Relaxed structures from a DFT study of Co on Rh's site at the 1/2⟨110⟩ edge dislocation in Rh (Fm-3m)

They can include metastable forms and reference structures, such as a clean host or a free molecule. Learned potentials proposed many of the starting structures, and made any amorphous part.

The defect in the dipole's cell (CoRh743, net moment 1.9 μB), relaxed in PBEsol with the first 504 atoms held:
744
Lattice="41.6992 0 0 0.0692 26.1953 2.3156 0 0 9.2623" pbc="T T T"
Rh 16.78 1.034 0.742
Rh 36.153 1.019 0.745
Rh 14 1.176 0.719
Rh 38.925 1.153 0.724
Rh 0.006 1.285 0.7
Rh 11.214 1.309 0.691
Rh 2.791 1.379 0.671
Rh 5.601 1.407 0.656
Rh 8.422 1.389 0.664
Rh 22.491 7.32 0.716
Rh 25.157 7.276 0.715
Rh 27.825 7.275 0.715
Rh 30.493 7.317 0.715
Rh 19.832 7.403 0.717
Rh 33.156 7.396 0.716
Rh 17.188 7.516 0.725
Rh 35.806 7.503 0.72
Rh 38.43 7.634 0.739
Rh 22.314 0.795 0.788
Rh 19.55 0.901 0.766
Rh 14.578 7.658 0.751
Rh 12.017 7.824 0.811
Rh 41.007 7.792 0.788
Rh 1.848 7.905 0.868
Rh 4.384 7.889 0.949
Rh 9.481 7.899 0.9
Rh 6.939 7.875 0.963
Rh 7.033 3.547 1.344
Rh 12.718 3.399 1.441
Rh 1.308 3.503 1.411
Rh 9.903 3.521 1.391
Rh 4.162 3.551 1.354
Rh 23.738 2.932 1.529
Rh 26.478 2.904 1.532
Rh 29.216 2.93 1.529
Rh 20.998 3.008 1.517
Rh 31.953 3.004 1.519
Rh 18.252 3.119 1.499
Rh 34.696 3.109 1.502
Rh 37.447 3.234 1.481
Rh 15.493 3.253 1.474
Rh 40.213 3.371 1.452
Rh 21.224 9.548 1.485
Rh 23.859 9.484 1.477
Rh 18.597 9.649 1.496
Rh 15.987 9.783 1.515
Rh 37.022 9.764 1.509
Rh 13.395 9.936 1.548
Rh 39.62 9.91 1.537
Rh 18.775 16.253 1.508
Rh 16.181 16.405 1.539
Rh 0.509 10.043 1.577
Rh 3.093 10.103 1.615
Rh 5.663 10.103 1.632
Rh 8.229 10.099 1.623
Rh 10.809 10.058 1.59
Rh 13.569 16.535 1.557
Rh 0.388 16.619 1.567
Rh 10.941 16.633 1.568
Rh 3.026 16.684 1.574
Rh 5.665 16.708 1.577
Rh 8.304 16.691 1.575
Rh 5.607 5.671 1.94
Rh 2.731 5.662 2.002
Rh 8.459 5.662 1.965
Rh 11.401 5.601 2.108
Rh 16.992 5.339 2.244
Rh 35.967 5.327 2.25
Rh 14.24 5.472 2.208
Rh 38.702 5.452 2.223
Rh 41.498 5.583 2.156
Rh 7.062 25.436 2.25
Rh 22.426 5.138 2.272
Rh 25.132 5.09 2.277
Rh 27.836 5.09 2.277
Rh 30.541 5.136 2.273
Rh 19.714 5.225 2.262
Rh 33.25 5.219 2.264
Rh 19.958 11.789 2.258
Rh 17.351 11.916 2.278
Rh 14.754 12.065 2.305
Rh 12.157 12.201 2.336
Rh 40.862 12.181 2.328
Rh 17.592 18.531 2.305
Rh 14.976 18.669 2.328
Rh 1.667 18.846 2.336
Rh 12.33 18.779 2.334
Rh 4.334 18.893 2.336
Rh 7.002 18.897 2.336
Rh 9.669 18.858 2.336
Rh 18.145 25.012 2.33
Rh 15.367 25.154 2.306
Rh 12.598 25.284 2.283
Rh 40.458 25.262 2.287
Rh 1.52 25.368 2.266
Rh 4.286 25.429 2.251
Rh 9.834 25.385 2.261
Rh 1.765 12.274 2.36
Rh 4.365 12.309 2.383
Rh 6.959 12.308 2.386
Rh 9.555 12.281 2.368
Rh 20.931 24.876 2.357
Rh 15.391 1.105 3.046
Rh 37.538 1.086 3.05
Rh 12.607 1.247 3.021
Rh 40.314 1.221 3.028
Rh 1.398 1.339 3
Rh 4.191 1.401 2.976
Rh 7.014 1.404 2.972
Rh 9.82 1.358 2.991
Rh 23.824 7.293 3.031
Rh 26.491 7.27 3.03
Rh 29.16 7.291 3.031
Rh 21.16 7.357 3.032
Rh 31.826 7.352 3.031
Rh 34.484 7.447 3.033
Rh 18.507 7.456 3.035
Rh 15.878 7.583 3.05
Rh 37.122 7.566 3.042
Rh 20.932 0.843 3.093
Rh 23.698 0.76 3.112
Rh 18.166 0.966 3.069
Rh 13.291 7.742 3.093
Rh 39.725 7.71 3.074
Rh 0.58 7.864 3.14
Rh 18.713 14.05 3.051
Rh 16.117 14.2 3.079
Rh 13.514 14.338 3.102
Rh 0.423 14.427 3.116
Rh 10.9 14.44 3.12
Rh 3.044 14.491 3.131
Rh 5.663 14.512 3.139
Rh 8.281 14.496 3.134
Rh 16.527 20.783 3.133
Rh 13.798 20.905 3.111
Rh 0.26 20.987 3.099
Rh 11.084 21.003 3.098
Rh 2.967 21.057 3.092
Rh 5.671 21.086 3.089
Rh 8.376 21.067 3.091
Rh 3.115 7.908 3.229
Rh 10.748 7.88 3.169
Rh 19.302 20.645 3.183
Rh 5.66 7.875 3.282
Rh 8.213 7.888 3.255
Rh 2.727 3.541 3.696
Rh 5.598 3.55 3.658
Rh 8.47 3.543 3.677
Rh 11.318 3.47 3.736
Rh 25.108 2.911 3.847
Rh 27.847 2.91 3.847
Rh 22.369 2.965 3.84
Rh 30.584 2.962 3.841
Rh 19.627 3.06 3.824
Rh 33.324 3.054 3.827
Rh 16.875 3.184 3.803
Rh 36.07 3.17 3.808
Rh 14.108 3.325 3.774
Rh 38.828 3.302 3.783
Rh 41.604 3.441 3.75
Rh 22.541 9.511 3.796
Rh 19.909 9.594 3.805
Rh 17.29 9.713 3.82
Rh 38.323 9.835 3.837
Rh 14.689 9.859 3.846
Rh 17.48 16.331 3.841
Rh 1.567 23.199 3.843
Rh 9.782 23.215 3.841
Rh 4.304 23.256 3.836
Rh 7.043 23.263 3.835
Rh 12.102 10.006 3.884
Rh 40.914 9.983 3.872
Rh 1.802 10.084 3.913
Rh 4.38 10.106 3.942
Rh 6.945 10.101 3.946
Rh 9.517 10.087 3.924
Rh 14.877 16.474 3.865
Rh 12.256 16.589 3.879
Rh 1.706 16.656 3.886
Rh 4.346 16.701 3.892
Rh 6.985 16.704 3.892
Rh 9.623 16.667 3.887
Rh 18.038 22.864 3.904
Rh 15.274 23.003 3.876
Rh 12.524 23.124 3.856
Rh 40.526 23.104 3.858
Rh 9.921 5.642 4.338
Rh 4.181 5.672 4.271
Rh 7.027 5.668 4.258
Rh 1.252 5.631 4.398
Rh 15.623 5.404 4.545
Rh 12.839 5.542 4.488
Rh 40.089 5.519 4.515
Rh 23.779 5.109 4.591
Rh 26.484 5.084 4.593
Rh 29.188 5.107 4.591
Rh 21.071 5.178 4.583
Rh 31.895 5.173 4.585
Rh 18.355 5.279 4.57
Rh 34.607 5.27 4.573
Rh 37.33 5.388 4.554
Rh 21.266 11.741 4.565
Rh 18.653 11.848 4.583
Rh 16.052 11.989 4.606
Rh 13.456 12.138 4.636
Rh 39.562 12.115 4.629
Rh 18.882 18.449 4.597
Rh 16.289 18.604 4.635
Rh 13.655 18.728 4.648
Rh 16.755 25.083 4.633
Rh 13.981 25.221 4.61
Rh 39.076 25.2 4.614
Rh 0.14 25.319 4.592
Rh 11.216 25.34 4.587
Rh 2.901 25.405 4.573
Rh 5.673 25.44 4.565
Rh 8.449 25.417 4.569
Rh 0.464 12.235 4.659
Rh 10.856 12.248 4.668
Rh 3.066 12.298 4.689
Rh 5.662 12.311 4.703
Rh 8.256 12.3 4.695
Rh 0.334 18.808 4.651
Rh 11.001 18.823 4.651
Rh 3 18.874 4.652
Rh 5.669 18.9 4.652
Rh 8.336 18.883 4.652
Rh 19.538 24.941 4.658
Rh 0.006 1.285 5.331
Rh 11.214 1.309 5.322
Rh 2.791 1.379 5.302
Rh 5.601 1.407 5.287
Rh 8.422 1.389 5.295
Rh 22.491 7.32 5.347
Rh 25.157 7.276 5.346
Rh 27.825 7.275 5.346
Rh 30.493 7.317 5.347
Rh 19.832 7.403 5.348
Rh 33.156 7.396 5.347
Rh 20.012 13.984 5.35
Rh 22.314 0.795 5.419
Rh 19.55 0.901 5.397
Rh 16.78 1.034 5.373
Rh 36.153 1.019 5.376
Rh 14 1.176 5.35
Rh 38.925 1.153 5.355
Rh 17.188 7.516 5.356
Rh 35.806 7.503 5.351
Rh 38.43 7.634 5.37
Rh 14.578 7.658 5.382
Rh 12.017 7.824 5.443
Rh 41.007 7.792 5.419
Rh 17.415 14.124 5.381
Rh 14.817 14.272 5.407
Rh 12.208 14.394 5.427
Rh 40.813 14.378 5.423
Rh 1.733 14.465 5.44
Rh 9.59 14.474 5.443
Rh 15.16 20.847 5.436
Rh 1.614 21.026 5.41
Rh 9.729 21.04 5.409
Rh 12.44 20.958 5.419
Rh 4.32 21.077 5.406
Rh 7.023 21.083 5.405
Rh 1.848 7.905 5.5
Rh 9.481 7.899 5.531
Rh 4.354 14.506 5.452
Rh 6.972 14.509 5.454
Rh 17.906 20.715 5.468
Rh 4.384 7.889 5.58
Rh 6.939 7.875 5.594
Rh 1.308 3.503 6.042
Rh 7.033 3.547 5.975
Rh 9.903 3.521 6.022
Rh 4.162 3.551 5.985
Rh 20.998 3.008 6.148
Rh 18.252 3.119 6.13
Rh 34.696 3.109 6.133
Rh 37.447 3.234 6.112
Rh 15.493 3.252 6.105
Rh 12.718 3.399 6.072
Rh 40.213 3.371 6.083
Rh 21.224 9.548 6.116
Rh 23.859 9.484 6.108
Rh 18.597 9.649 6.127
Rh 15.987 9.783 6.147
Rh 37.022 9.764 6.14
Rh 18.775 16.253 6.139
Rh 5.673 23.266 6.15
Rh 23.738 2.932 6.16
Rh 26.478 2.904 6.163
Rh 29.216 2.93 6.161
Rh 31.953 3.004 6.15
Rh 13.395 9.936 6.179
Rh 39.62 9.91 6.169
Rh 0.509 10.043 6.208
Rh 3.093 10.103 6.246
Rh 10.809 10.058 6.221
Rh 16.181 16.405 6.17
Rh 13.569 16.535 6.188
Rh 0.388 16.619 6.198
Rh 10.941 16.633 6.199
Rh 3.026 16.684 6.205
Rh 5.665 16.708 6.208
Rh 8.304 16.691 6.206
Rh 19.427 22.79 6.237
Rh 16.654 22.935 6.205
Rh 13.897 23.066 6.181
Rh 0.198 23.155 6.166
Rh 2.935 23.233 6.154
Rh 8.413 23.245 6.153
Rh 11.152 23.174 6.163
Rh 5.663 10.103 6.263
Rh 8.229 10.099 6.254
Rh 2.731 5.662 6.633
Rh 5.607 5.671 6.571
Rh 8.459 5.662 6.597
Rh 11.401 5.601 6.739
Rh 14.24 5.472 6.839
Rh 41.498 5.583 6.787
Rh 22.426 5.138 6.903
Rh 25.132 5.09 6.908
Rh 27.836 5.09 6.908
Rh 30.541 5.136 6.904
Rh 19.714 5.225 6.893
Rh 33.25 5.219 6.895
Rh 16.992 5.339 6.875
Rh 35.967 5.327 6.881
Rh 38.702 5.452 6.854
Rh 19.958 11.789 6.889
Rh 17.351 11.916 6.909
Rh 14.754 12.065 6.936
Rh 17.592 18.531 6.936
Rh 15.367 25.154 6.937
Rh 12.598 25.284 6.914
Rh 40.458 25.262 6.919
Rh 1.52 25.368 6.897
Rh 4.286 25.429 6.883
Rh 7.062 25.436 6.881
Rh 9.834 25.385 6.892
Rh 12.157 12.201 6.967
Rh 40.862 12.181 6.959
Rh 1.765 12.274 6.991
Rh 4.365 12.309 7.014
Rh 6.959 12.308 7.017
Rh 9.555 12.281 6.999
Rh 14.976 18.669 6.959
Rh 1.667 18.846 6.967
Rh 12.33 18.779 6.965
Rh 4.334 18.893 6.967
Rh 7.002 18.897 6.967
Rh 9.669 18.858 6.967
Rh 20.931 24.876 6.988
Rh 18.145 25.012 6.961
Rh 1.398 1.339 7.631
Rh 4.191 1.401 7.607
Rh 7.014 1.404 7.603
Rh 9.82 1.358 7.622
Rh 20.932 0.843 7.724
Rh 23.698 0.76 7.743
Rh 18.166 0.966 7.7
Rh 15.391 1.105 7.677
Rh 37.538 1.086 7.681
Rh 12.607 1.247 7.652
Rh 40.314 1.221 7.659
Rh 23.824 7.293 7.662
Rh 26.491 7.27 7.661
Rh 29.16 7.291 7.662
Rh 21.16 7.357 7.663
Rh 31.826 7.352 7.662
Rh 34.484 7.447 7.663
Rh 18.507 7.456 7.666
Rh 15.878 7.583 7.681
Rh 37.122 7.566 7.673
Rh 13.291 7.742 7.723
Rh 39.725 7.71 7.705
Rh 18.713 14.05 7.682
Rh 16.117 14.2 7.711
Rh 13.514 14.338 7.733
Rh 0.423 14.427 7.747
Rh 13.798 20.905 7.742
Rh 0.26 20.987 7.73
Rh 11.084 21.003 7.729
Rh 2.967 21.057 7.723
Rh 5.671 21.086 7.721
Rh 8.376 21.067 7.722
Rh 0.58 7.864 7.771
Rh 10.748 7.88 7.8
Rh 10.9 14.44 7.751
Rh 3.044 14.491 7.762
Rh 5.663 14.512 7.77
Rh 8.281 14.496 7.765
Rh 19.302 20.645 7.814
Rh 16.527 20.783 7.764
Rh 3.115 7.909 7.86
Rh 5.66 7.875 7.913
Rh 8.213 7.888 7.885
Rh 2.727 3.541 8.327
Rh 5.598 3.55 8.288
Rh 8.47 3.543 8.308
Rh 16.874 3.183 8.434
Rh 36.07 3.17 8.439
Rh 14.108 3.325 8.405
Rh 38.828 3.302 8.414
Rh 41.604 3.441 8.381
Rh 11.318 3.469 8.366
Rh 22.541 9.511 8.427
Rh 19.909 9.594 8.436
Rh 25.108 2.911 8.478
Rh 27.847 2.91 8.478
Rh 22.369 2.965 8.471
Rh 30.584 2.962 8.472
Rh 19.627 3.06 8.455
Rh 33.324 3.054 8.457
Rh 17.29 9.713 8.451
Rh 38.323 9.835 8.468
Rh 14.689 9.859 8.477
Rh 12.102 10.006 8.515
Rh 40.914 9.983 8.503
Rh 1.802 10.084 8.544
Rh 17.48 16.331 8.471
Rh 14.877 16.474 8.496
Rh 12.256 16.589 8.51
Rh 1.706 16.656 8.517
Rh 4.346 16.701 8.523
Rh 6.985 16.704 8.523
Rh 9.623 16.667 8.518
Rh 18.038 22.864 8.535
Rh 15.274 23.003 8.507
Rh 12.524 23.124 8.487
Rh 40.526 23.104 8.489
Rh 1.567 23.199 8.474
Rh 9.782 23.215 8.472
Rh 4.304 23.256 8.467
Rh 7.043 23.263 8.466
Rh 4.38 10.106 8.573
Rh 6.945 10.101 8.577
Rh 9.517 10.087 8.555
Rh 4.181 5.672 8.902
Rh 7.027 5.668 8.889
Rh 1.251 5.631 9.029
Rh 9.921 5.642 8.969
Rh 12.839 5.542 9.119
Rh 40.089 5.519 9.145
Rh 23.779 5.109 9.221
Rh 26.484 5.084 9.224
Rh 29.188 5.107 9.222
Rh 21.071 5.178 9.214
Rh 31.895 5.173 9.216
Rh 18.355 5.279 9.201
Rh 34.607 5.27 9.204
Rh 15.623 5.404 9.176
Rh 37.33 5.388 9.185
Rh 21.266 11.741 9.196
Rh 18.653 11.848 9.214
Rh 16.052 11.989 9.237
Rh 18.882 18.449 9.228
Rh 13.981 25.221 9.241
Rh 39.076 25.2 9.245
Rh 0.14 25.319 9.223
Rh 11.216 25.34 9.218
Rh 2.901 25.405 9.204
Rh 5.673 25.44 9.196
Rh 8.449 25.417 9.2
Rh 13.456 12.138 9.266
Rh 39.562 12.115 9.259
Rh 0.464 12.235 9.29
Rh 10.856 12.248 9.299
Rh 3.066 12.298 9.32
Rh 5.662 12.311 9.334
Rh 8.256 12.3 9.326
Rh 16.289 18.604 9.266
Rh 13.655 18.728 9.279
Rh 0.334 18.808 9.282
Rh 11.001 18.823 9.282
Rh 3 18.874 9.282
Rh 5.669 18.9 9.283
Rh 8.336 18.883 9.282
Rh 19.538 24.941 9.289
Rh 16.755 25.083 9.264
Rh 20.012 13.984 9.981
Rh 17.415 14.124 10.012
Rh 14.817 14.272 10.038
Rh 1.614 21.026 10.041
Rh 9.729 21.04 10.04
Rh 12.44 20.958 10.05
Rh 4.32 21.078 10.036
Rh 7.023 21.083 10.036
Rh 12.208 14.394 10.057
Rh 40.813 14.378 10.054
Rh 1.733 14.465 10.071
Rh 4.354 14.506 10.083
Rh 6.972 14.509 10.085
Rh 9.59 14.474 10.074
Rh 17.906 20.715 10.099
Rh 15.16 20.847 10.066
Rh 16.654 22.935 10.836
Rh 13.897 23.066 10.812
Rh 0.198 23.155 10.796
Rh 2.935 23.233 10.785
Rh 8.413 23.245 10.784
Rh 11.152 23.174 10.794
Rh 5.673 23.266 10.781
Rh 19.427 22.79 10.867
Rh 25.087 0.736 0.8
Rh 27.863 0.735 0.8
Rh 30.628 0.79 0.788
Rh 33.387 0.892 0.766
Rh 23.948 16.077 1.43
Rh 29.092 16.086 1.436
Rh 26.498 9.464 1.474
Rh 29.138 9.482 1.476
Rh 31.776 9.541 1.483
Rh 34.407 9.639 1.492
Rh 21.365 16.125 1.466
Rh 31.65 16.124 1.479
Rh 34.238 16.252 1.515
Rh 36.838 16.393 1.543
Rh 39.454 16.52 1.559
Rh 25.253 18.296 2.086
Rh 27.84 18.299 2.091
Rh 22.576 11.705 2.241
Rh 25.195 11.666 2.229
Rh 27.813 11.664 2.229
Rh 30.433 11.7 2.241
Co 30.325 18.222 2.17
Rh 22.706 18.274 2.16
Rh 20.163 18.366 2.248
Rh 33.052 11.78 2.258
Rh 35.663 11.901 2.276
Rh 38.263 12.044 2.3
Rh 32.803 18.37 2.267
Rh 35.414 18.522 2.315
Rh 38.044 18.653 2.332
Rh 40.699 18.763 2.336
Rh 34.92 25.001 2.329
Rh 37.693 25.135 2.308
Rh 23.723 24.786 2.383
Rh 26.544 24.76 2.394
Rh 29.356 24.779 2.382
Rh 32.137 24.866 2.353
Rh 21.313 13.934 3.017
Rh 23.915 13.877 2.989
Rh 26.51 13.864 2.978
Rh 29.104 13.872 2.99
Rh 31.704 13.926 3.02
Rh 26.476 0.727 3.117
Rh 29.247 0.755 3.112
Rh 32.008 0.837 3.092
Rh 34.768 0.953 3.07
Rh 34.304 14.041 3.051
Rh 36.902 14.185 3.078
Rh 39.507 14.32 3.099
Rh 36.517 20.767 3.13
Rh 39.244 20.886 3.111
Rh 33.756 20.633 3.173
Rh 22.201 20.538 3.32
Rh 30.882 20.461 3.271
Rh 25.111 20.503 3.418
Rh 27.95 20.503 3.415
Rh 25.234 16.074 3.734
Rh 27.801 16.071 3.735
Rh 25.179 9.469 3.79
Rh 27.818 9.467 3.79
Rh 30.458 9.506 3.795
Rh 33.093 9.585 3.803
Rh 35.717 9.698 3.815
Rh 22.657 16.09 3.761
Rh 30.37 16.092 3.754
Rh 20.071 16.181 3.802
Rh 32.953 16.17 3.808
Rh 35.541 16.321 3.844
Rh 38.146 16.458 3.867
Rh 40.769 16.573 3.879
Rh 20.824 22.718 3.94
Rh 32.228 22.699 3.933
Rh 35.017 22.851 3.902
Rh 37.778 22.985 3.877
Rh 23.665 22.63 3.996
Rh 26.536 22.621 4.023
Rh 29.424 22.61 3.985
Rh 23.97 18.278 4.433
Rh 26.528 18.301 4.391
Rh 29.086 18.283 4.397
Rh 23.886 11.68 4.549
Rh 26.504 11.66 4.542
Rh 29.122 11.675 4.549
Rh 21.432 18.302 4.523
Rh 31.597 18.27 4.546
Rh 31.743 11.732 4.564
Rh 34.359 11.837 4.582
Rh 36.963 11.972 4.603
Rh 34.136 18.444 4.611
Rh 36.736 18.59 4.643
Rh 36.307 25.068 4.634
Rh 39.375 18.711 4.65
Rh 22.326 24.823 4.687
Rh 25.127 24.769 4.707
Rh 27.955 24.76 4.705
Rh 30.747 24.815 4.684
Rh 33.525 24.928 4.654
Rh 22.614 13.897 5.317
Rh 25.212 13.865 5.296
Rh 27.805 13.863 5.296
Rh 30.403 13.889 5.319
Rh 25.086 0.737 5.432
Rh 27.862 0.735 5.432
Rh 30.628 0.79 5.419
Rh 33.388 0.893 5.397
Rh 33.005 13.974 5.352
Rh 35.603 14.112 5.382
Rh 38.204 14.254 5.405
Rh 37.885 20.829 5.435
Rh 40.603 20.94 5.42
Rh 32.331 20.566 5.533
Rh 35.145 20.702 5.462
Rh 20.728 20.583 5.553
Rh 23.671 20.511 5.703
Rh 26.53 20.502 5.738
Rh 29.405 20.498 5.693
Rh 26.513 16.07 6.047
Rh 26.498 9.463 6.105
Rh 29.138 9.482 6.107
Rh 31.776 9.541 6.114
Rh 34.407 9.639 6.123
Rh 21.363 16.124 6.097
Rh 23.945 16.074 6.06
Rh 29.08 16.07 6.059
Rh 31.66 16.11 6.105
Rh 34.245 16.246 6.145
Rh 36.841 16.392 6.174
Rh 39.456 16.519 6.19
Rh 33.63 22.779 6.231
Rh 36.399 22.92 6.204
Rh 39.153 23.047 6.182
Rh 25.101 22.623 6.333
Rh 27.979 22.614 6.328
Rh 22.235 22.66 6.282
Rh 30.833 22.65 6.276
Rh 25.24 18.295 6.716
Rh 27.798 18.291 6.711
Rh 22.698 18.273 6.792
Rh 30.328 18.254 6.806
Rh 22.576 11.705 6.872
Rh 25.194 11.665 6.86
Rh 27.812 11.663 6.859
Rh 30.433 11.7 6.871
Rh 33.052 11.779 6.889
Rh 35.662 11.903 6.908
Rh 38.263 12.044 6.931
Rh 20.16 18.366 6.879
Rh 32.855 18.361 6.903
Rh 35.431 18.521 6.947
Rh 37.693 25.135 6.939
Rh 38.053 18.653 6.963
Rh 40.702 18.763 6.967
Rh 23.722 24.787 7.015
Rh 26.542 24.76 7.025
Rh 29.354 24.779 7.015
Rh 32.139 24.87 6.984
Rh 34.918 24.999 6.959
Rh 21.313 13.933 7.649
Rh 23.914 13.876 7.62
Rh 26.508 13.861 7.609
Rh 29.102 13.87 7.621
Rh 26.475 0.729 7.748
Rh 29.247 0.756 7.742
Rh 32.008 0.838 7.724
Rh 34.77 0.955 7.702
Rh 31.705 13.923 7.653
Rh 34.304 14.043 7.683
Rh 36.902 14.186 7.71
Rh 39.507 14.32 7.73
Rh 39.245 20.887 7.743
Rh 33.757 20.636 7.804
Rh 36.52 20.768 7.762
Rh 30.883 20.524 7.928
Rh 22.202 20.538 7.952
Rh 25.113 20.503 8.049
Rh 27.96 20.493 8.046
Rh 25.179 9.47 8.422
Rh 27.818 9.468 8.421
Rh 30.458 9.507 8.426
Rh 33.093 9.586 8.434
Rh 35.716 9.7 8.446
Rh 22.656 16.09 8.393
Rh 25.231 16.072 8.367
Rh 27.794 16.064 8.368
Rh 30.368 16.078 8.396
Rh 20.07 16.181 8.434
Rh 32.948 16.177 8.446
Rh 35.538 16.322 8.479
Rh 38.145 16.458 8.499
Rh 40.769 16.573 8.51
Rh 35.017 22.853 8.533
Rh 37.778 22.986 8.508
Rh 23.665 22.63 8.629
Rh 29.411 22.614 8.624
Rh 20.825 22.718 8.571
Rh 32.238 22.712 8.567
Rh 26.541 22.619 8.655
Rh 26.52 18.299 9.021
Rh 29.062 18.25 9.071
Rh 23.967 18.279 9.064
Rh 23.886 11.681 9.181
Rh 26.505 11.663 9.174
Rh 29.122 11.676 9.18
Rh 31.743 11.732 9.196
Rh 34.358 11.841 9.214
Rh 36.963 11.973 9.234
Rh 21.431 18.302 9.154
Rh 31.566 18.293 9.205
Rh 34.125 18.448 9.244
Rh 36.732 18.59 9.273
Rh 39.373 18.711 9.282
Rh 22.326 24.823 9.318
Rh 25.129 24.768 9.338
Rh 27.954 24.763 9.338
Rh 30.748 24.815 9.316
Rh 33.529 24.933 9.288
Rh 36.307 25.069 9.265
Rh 22.614 13.898 9.949
Rh 25.213 13.868 9.928
Rh 27.806 13.865 9.929
Rh 30.403 13.892 9.952
Rh 33.005 13.976 9.983
Rh 35.603 14.115 10.013
Rh 38.203 14.255 10.036
Rh 35.145 20.703 10.093
Rh 37.884 20.829 10.066
Rh 40.603 20.94 10.051
Rh 20.728 20.583 10.184
Rh 32.345 20.573 10.163
Rh 23.675 20.512 10.335
Rh 29.416 20.463 10.336
Rh 26.54 20.499 10.369
Rh 26.519 16.078 10.679
Rh 36.399 22.921 10.835
Rh 39.153 23.047 10.813
Rh 30.83 22.64 10.907
Rh 22.235 22.659 10.913
Rh 33.631 22.782 10.866
Rh 25.105 22.622 10.963
Rh 27.985 22.611 10.96
